Relaxed surfaces of BaCaMg2P2F2 (P4/nmm)

Miller indices refer to the conventional cell with roughly a = 4.2 Å, c = 18.2 Å. A slab's termination, or an adsorbate's site, needn't be the most stable one. Unless it was free, the lattice is the bulk crystal's, which may come from another functional.

A (104) slab (8 Ba, 8 Ca, 16 F, 16 Mg and 16 P atoms), relaxed in r2SCAN with the first 30 atoms held:
64
Lattice="4.2003 0 0 0 24.7435 0 0 0 27.0517" pbc="T T F"
F 1.05 4.529 11.213
F 1.05 16.9 11.213
Mg 1.05 10.963 11.443
P 1.05 20.311 11.507
Ba 1.05 1.945 11.684
P 1.05 8.441 11.972
Ca 1.05 14.66 12.002
Ca 3.15 17.715 11.967
P 3.15 23.933 11.997
Ba 3.15 5.686 12.284
P 3.15 12.063 12.461
Mg 3.15 21.412 12.525
F 3.15 3.103 12.755
F 3.15 15.474 12.755
Mg 3.15 9.537 12.985
Mg 1.05 19.986 14.067
F 1.05 1.676 14.297
F 1.05 14.048 14.297
Mg 1.05 8.111 14.526
P 1.05 17.459 14.591
Ba 1.05 23.836 14.768
P 1.05 5.589 15.055
Ca 1.05 11.808 15.085
Ca 3.15 14.863 15.05
P 3.15 21.081 15.08
Ba 3.15 2.834 15.368
P 3.15 9.211 15.544
Mg 3.15 18.56 15.609
F 3.15 0.25 15.839
F 3.15 12.622 15.839
Mg 1.05 0.912 7.935
F 1.05 7.36 8.107
Mg 1.05 13.798 8.333
F 1.05 19.419 8.252
P 1.05 23.113 8.452
P 3.15 2.09 8.693
Ba 1.05 4.793 8.672
P 1.05 11.327 8.901
Ca 1.05 17.305 9.043
Ca 3.15 20.471 9.023
Ba 3.15 8.624 9.082
P 3.15 14.969 9.103
Mg 3.15 24.206 9.356
F 3.15 5.949 9.603
F 3.15 18.218 9.653
Mg 3.15 12.398 9.833
Mg 1.05 22.872 10.97
Mg 3.15 6.651 16.082
Mg 1.05 17.124 17.218
F 1.05 11.304 17.398
F 1.05 23.574 17.449
Mg 1.05 5.317 17.696
P 1.05 14.554 17.949
Ca 1.05 9.051 18.029
Ca 3.15 12.217 18.009
Ba 1.05 20.898 17.97
P 3.15 18.196 18.151
P 1.05 2.689 18.359
Ba 3.15 24.729 18.38
P 3.15 6.41 18.6
Mg 3.15 15.724 18.718
F 3.15 10.104 18.8
F 3.15 22.162 18.945
Mg 3.15 3.867 19.116

A (103) slab (6 Ba, 6 Ca, 12 F, 12 Mg and 12 P atoms), relaxed in r2SCAN:
48
Lattice="4.2003 0 0 0 22.1075 0 0 0 25.7681" pbc="T T F"
Mg 1.05 9.505 7.619
P 3.15 10.744 8.212
F 1.05 3.086 8.403
Ca 1.05 12.909 8.424
P 1.05 7.141 8.546
F 3.15 13.845 8.855
Ba 3.15 4.519 9.16
Mg 3.15 8.369 9.304
Mg 1.05 18.878 9.403
Ba 1.05 0.71 9.469
P 3.15 20.154 9.959
F 3.15 1.991 10.186
P 1.05 16.498 10.375
F 1.05 12.925 10.598
Mg 1.05 7.215 11.085
Ca 3.15 14.109 11.117
Mg 3.15 17.726 11.1
Ca 1.05 10.783 11.489
F 1.05 0.85 12.003
P 1.05 4.781 12.005
P 3.15 8.477 11.961
F 3.15 11.867 12.013
Mg 3.15 6.039 12.846
Ba 3.15 2.23 12.86
Mg 1.05 16.629 12.922
Ba 1.05 20.438 12.908
F 1.05 10.802 13.755
P 1.05 14.191 13.807
P 3.15 17.887 13.763
F 3.15 21.818 13.765
Ca 3.15 11.885 14.279
Mg 1.05 4.943 14.668
Ca 1.05 8.56 14.651
Mg 3.15 15.453 14.683
F 3.15 9.743 15.171
P 3.15 6.17 15.393
F 1.05 20.677 15.582
P 1.05 2.514 15.809
Ba 3.15 21.958 16.299
Mg 3.15 3.79 16.365
Mg 1.05 14.299 16.464
Ba 1.05 18.149 16.608
F 1.05 8.823 16.913
P 3.15 15.528 17.222
Ca 3.15 9.759 17.345
F 3.15 19.582 17.365
P 1.05 11.924 17.556
Mg 3.15 13.163 18.149

A (102) slab (6 Ba, 6 Ca, 12 F, 12 Mg and 12 P atoms), relaxed in r2SCAN with the first 16 atoms held:
48
Lattice="4.2003 0 0 0 20.0133 0 0 0 26.6549" pbc="T T F"
Ba 1.05 4.608 11.712
Ca 1.05 15.039 11.909
Mg 1.05 0.729 12.232
F 3.15 6.04 12.374
F 3.15 16.046 12.374
Mg 1.05 11.35 12.516
P 3.15 2.083 12.859
P 3.15 12.711 13.146
P 1.05 18.501 13.509
P 1.05 9.114 13.796
Mg 3.15 19.861 14.139
F 1.05 5.158 14.281
F 1.05 15.165 14.281
Mg 3.15 10.468 14.423
Ca 3.15 16.172 14.746
Ba 3.15 6.59 14.943
Ba 1.05 6.16 7.977
F 3.15 7.468 8.293
Mg 1.05 2.369 8.441
Ca 1.05 16.556 8.56
Mg 1.05 13.011 8.679
P 3.15 3.723 8.754
F 3.15 17.47 8.775
P 3.15 14.346 9.043
P 1.05 0.19 9.742
P 1.05 10.868 9.991
Mg 3.15 1.529 10.29
F 1.05 6.88 10.363
Mg 3.15 12.182 10.554
F 1.05 16.908 10.68
Ba 3.15 8.425 10.949
Ca 3.15 18.065 11.049
Ca 1.05 13.146 15.606
Ba 1.05 2.773 15.706
F 3.15 14.303 15.975
Mg 1.05 19.029 16.101
F 3.15 4.318 16.291
Mg 1.05 9.669 16.365
P 3.15 0.329 16.664
P 3.15 11.008 16.913
P 1.05 16.865 17.611
P 1.05 7.475 17.901
F 1.05 13.741 17.88
Mg 3.15 18.2 17.976
Ca 3.15 14.655 18.095
Mg 3.15 8.829 18.214
F 1.05 3.73 18.361
Ba 3.15 5.038 18.678

A (001) slab (4 Ba, 4 Ca, 8 F, 8 Mg and 8 P atoms), relaxed in r2SCAN with the first 18 atoms held:
32
Lattice="5.9401 0 0 0 5.9401 0 0 0 33.9648" pbc="T T F"
P 4.455 0 12.865
P 1.485 2.97 12.865
Mg 0 1.485 14.357
Mg 2.97 1.485 14.357
Mg 0 4.455 14.357
Mg 2.97 4.455 14.357
P 1.485 0 15.856
P 4.455 2.97 15.856
Ca 4.455 0 17.45
Ca 1.485 2.97 17.45
F 0 1.485 18.56
F 2.97 1.485 18.56
F 0 4.455 18.56
F 2.97 4.455 18.56
Ca 1.485 0 19.669
Ca 4.455 2.97 19.669
P 4.455 0 21.263
P 1.485 2.97 21.263
Ba 4.455 0 8.248
F 3.008 1.447 9.473
F 5.902 1.447 9.473
F 3.008 4.493 9.473
F 5.902 4.493 9.473
Ba 1.485 0 11.051
Ba 4.455 2.97 11.051
Mg 2.999 1.456 22.762
Mg 5.911 1.456 22.762
Mg 2.999 4.484 22.762
Mg 5.911 4.484 22.762
P 1.485 0 24.25
P 4.455 2.97 24.25
Ba 1.485 2.97 25.55
